Relaxed crystal structures

BiAuS2 (P3m1), relaxed in rev-vdW-DF2:
{"group": "P3m1", "cell": {"a": 4.097, "c": 6.681}, "sites": [["Bi", "1a", 0, 0, 0], ["S", "1b", "1/3", "2/3", 0.261], ["Au", "1c", "2/3", "1/3", 0.4237], ["S", "1c", "2/3", "1/3", 0.7832]]}

PbBiAuS3 (R3m), relaxed in rev-vdW-DF2:
{"group": "R3m", "cell": {"a": 4.175, "c": 33.452}, "sites": [["Pb", "3a", 0, 0, 0], ["Bi", "3a", 0, 0, 0.4444], ["Au", "3a", 0, 0, 0.223], ["S", "3a", 0, 0, 0.1547], ["S", "3a", 0, 0, 0.2912], ["S", "3a", 0, 0, 0.7304]]}

Pb3BiAuS5 (Cm), relaxed in rev-vdW-DF2:
{"group": "Cm", "cell": {"a": 14.227, "b": 4.201, "c": 10.96, "beta": 126.92}, "sites": [["Au", "2a", 0, 0, 0], ["S", "2a", 0.1561, 0, 0.2596], ["Pb", "2a", 0.4075, 0, 0.6126], ["S", "2a", 0.6293, 0, 0.87], ["Bi", "2a", 0.7698, 0, 0.1906], ["S", "2a", 0.9929, 0, 0.4866], ["Pb", "2a", 0.2301, 0, 0.8143], ["S", "2a", 0.3693, 0, 0.1407], ["Pb", "2a", 0.5914, 0, 0.4058], ["S", "2a", 0.8504, 0, 0.7372]]}

Pb3BiAuS5 (Cm), relaxed in rev-vdW-DF2:
{"group": "Cm", "cell": {"a": 21.151, "b": 5.909, "c": 4.183, "beta": 105.11}, "sites": [["Au", "2a", 0, 0, 0], ["S", "2a", 0.092, 0, 0.494], ["Pb", "2a", 0.1964, 0, 0.1928], ["S", "2a", 0.3055, 0, 0.7812], ["Pb", "2a", 0.4055, 0, 0.415], ["S", "2a", 0.5116, 0, 1.0219], ["Bi", "2a", 0.6003, 0, 0.6025], ["S", "2a", 0.6996, 0, 0.2533], ["Pb", "2a", 0.81, 0, 0.8405], ["S", "2a", 0.9086, 0, 0.5202]]}

Pb3AuSbS5 (Cm), relaxed in rev-vdW-DF2:
{"group": "Cm", "cell": {"a": 14.247, "b": 4.166, "c": 10.789, "beta": 126.63}, "sites": [["Au", "2a", 0, 0, 0], ["S", "2a", 0.1602, 0, 0.2598], ["Pb", "2a", 0.4115, 0, 0.6111], ["S", "2a", 0.6319, 0, 0.8783], ["Sb", "2a", 0.7792, 0, 0.1921], ["S", "2a", 0.9938, 0, 0.4843], ["Pb", "2a", 0.2275, 0, 0.8094], ["S", "2a", 0.3702, 0, 0.1413], ["Pb", "2a", 0.5982, 0, 0.4018], ["S", "2a", 0.849, 0, 0.7353]]}

Pb3BiAuSeS4 (Cm), relaxed in rev-vdW-DF2:
{"group": "Cm", "cell": {"a": 14.389, "b": 4.231, "c": 11.036, "beta": 126.94}, "sites": [["Au", "2a", 0, 0, 0], ["Se", "2a", 0.1639, 0, 0.2711], ["Pb", "2a", 0.4182, 0, 0.6267], ["S", "2a", 0.6393, 0, 0.8825], ["Bi", "2a", 0.7832, 0, 0.2017], ["S", "2a", 0.9991, 0, 0.4991], ["Pb", "2a", 0.2398, 0, 0.8287], ["S", "2a", 0.3807, 0, 0.152], ["Pb", "2a", 0.5979, 0, 0.4232], ["S", "2a", 0.8526, 0, 0.7395]]}

Pb2BiAuS4 (Cm), relaxed in rev-vdW-DF2:
{"group": "Cm", "cell": {"a": 15.843, "b": 4.188, "c": 6.455, "beta": 102.57}, "sites": [["Au", "2a", 0, 0, 0], ["S", "2a", 0.3314, 0, 0.1733], ["Bi", "2a", 0.7216, 0, 0.2387], ["S", "2a", 0.1032, 0, 0.3151], ["Pb", "2a", 0.4921, 0, 0.4946], ["S", "2a", 0.9046, 0, 0.6737], ["Pb", "2a", 0.2704, 0, 0.7436], ["S", "2a", 0.6604, 0, 0.8371]]}

SrPb2BiAuS5 (Cm), relaxed in rev-vdW-DF2:
{"group": "Cm", "cell": {"a": 14.218, "b": 4.227, "c": 10.918, "beta": 126.72}, "sites": [["Au", "2a", 0, 0, 0], ["S", "2a", 0.158, 0, 0.2589], ["Pb", "2a", 0.4193, 0, 0.6141], ["S", "2a", 0.6358, 0, 0.8743], ["Bi", "2a", 0.77, 0, 0.184], ["S", "2a", 1.0029, 0, 0.497], ["Sr", "2a", 0.2419, 0, 0.8128], ["S", "2a", 0.3734, 0, 0.1445], ["Pb", "2a", 0.5946, 0, 0.402], ["S", "2a", 0.8488, 0, 0.7369]]}

CaPb2BiAuS5 (Cm), relaxed in rev-vdW-DF2:
{"group": "Cm", "cell": {"a": 14.094, "b": 4.151, "c": 10.744, "beta": 126.27}, "sites": [["Au", "2a", 0, 0, 0], ["S", "2a", 0.1648, 0, 0.2575], ["Pb", "2a", 0.4174, 0, 0.6116], ["S", "2a", 0.6391, 0, 0.8646], ["Bi", "2a", 0.7735, 0, 0.1758], ["S", "2a", 0.0061, 0, 0.4978], ["Ca", "2a", 0.2366, 0, 0.8058], ["S", "2a", 0.3776, 0, 0.13], ["Pb", "2a", 0.5973, 0, 0.3991], ["S", "2a", 0.8417, 0, 0.7382]]}

Pb3BiAuS5 (Cm), relaxed in rev-vdW-DF2:
{"group": "Cm", "cell": {"a": 14.545, "b": 4.204, "c": 11.083, "beta": 128.3}, "sites": [["Au", "2a", 0, 0, 0], ["S", "2a", 0.1357, 0, 0.2687], ["Bi", "2a", 0.4124, 0, 0.6015], ["S", "2a", 0.6263, 0, 0.8433], ["Pb", "2a", 0.7505, 0, 0.1769], ["S", "2a", 0.9742, 0, 0.4899], ["Pb", "2a", 0.2362, 0, 0.8091], ["S", "2a", 0.3537, 0, 0.1282], ["Pb", "2a", 0.5755, 0, 0.3837], ["S", "2a", 0.8624, 0, 0.7326]]}

Pb3BiAuS5 (R3m), relaxed in rev-vdW-DF2:
{"group": "R3m", "cell": {"a": 4.165, "c": 55.368}, "sites": [["Au", "3a", 0, 0, 0], ["S", "3a", 0, 0, 0.0413], ["Pb", "3a", 0, 0, 0.3998], ["S", "3a", 0, 0, 0.7727], ["Bi", "3a", 0, 0, 0.1341], ["S", "3a", 0, 0, 0.496], ["Pb", "3a", 0, 0, 0.8676], ["S", "3a", 0, 0, 0.2279], ["Pb", "3a", 0, 0, 0.6001], ["S", "3a", 0, 0, 0.9587]]}
